Relaxed crystal structures

RaLaMn2O6 (P4/mmm), relaxed in r2SCAN+U:
{"group": "P4/mmm", "cell": {"a": 3.949, "c": 7.876}, "sites": [["Ra", "1a", 0, 0, 0], ["La", "1b", 0, 0, 0.5], ["Mn", "2h", 0.5, 0.5, 0.2548], ["O", "1c", 0.5, 0.5, 0], ["O", "1d", 0.5, 0.5, 0.5], ["O", "4i", 0, 0.5, 0.2739]]}

Ca2MnTiO6 (P21/c), relaxed in r2SCAN+U:
{"group": "P2_1/c", "cell": {"a": 7.544, "b": 5.307, "c": 5.369, "beta": 90.36}, "sites": [["Ti", "2c", 0, 0, 0.5], ["Mn", "2d", 0.5, 0, 0.5], ["Ca", "4e", 0.2561, 0.9932, 0.0395], ["O", "4e", 0.2555, 0.0698, 0.4848], ["O", "4e", 0.035, 0.7027, 0.2968], ["O", "4e", 0.4608, 0.7138, 0.2848]]}

Ca2MnSnO6 (P21/c), relaxed in r2SCAN+U:
{"group": "P2_1/c", "cell": {"a": 5.386, "b": 5.498, "c": 9.348, "beta": 124.9}, "sites": [["Ca", "4e", 0.2379, 0.0487, 0.7497], ["Mn", "2a", 0, 0, 0], ["Sn", "2d", 0.5, 0, 0.5], ["O", "4e", 0.1471, 0.215, 0.4527], ["O", "4e", 0.2408, 0.6977, 0.4546], ["O", "4e", 0.329, 0.0261, 0.2405]]}

ZnMnSi2O6 (P21/c), relaxed in r2SCAN+U:
{"group": "P2_1/c", "cell": {"a": 9.79, "b": 8.989, "c": 5.271, "beta": 109.04}, "sites": [["Zn", "4e", 0.2504, 0.651, 0.2324], ["Mn", "4e", 0.2532, 0.0163, 0.2294], ["Si", "4e", 0.0418, 0.3397, 0.2741], ["Si", "4e", 0.5492, 0.8368, 0.2363], ["O", "4e", 0.8669, 0.3374, 0.1665], ["O", "4e", 0.1164, 0.5002, 0.3275], ["O", "4e", 0.1032, 0.2611, 0.5747], ["O", "4e", 0.374, 0.8388, 0.1311], ["O", "4e", 0.6273, 0.9879, 0.3674], ["O", "4e", 0.6034, 0.7104, 0.4802]]}
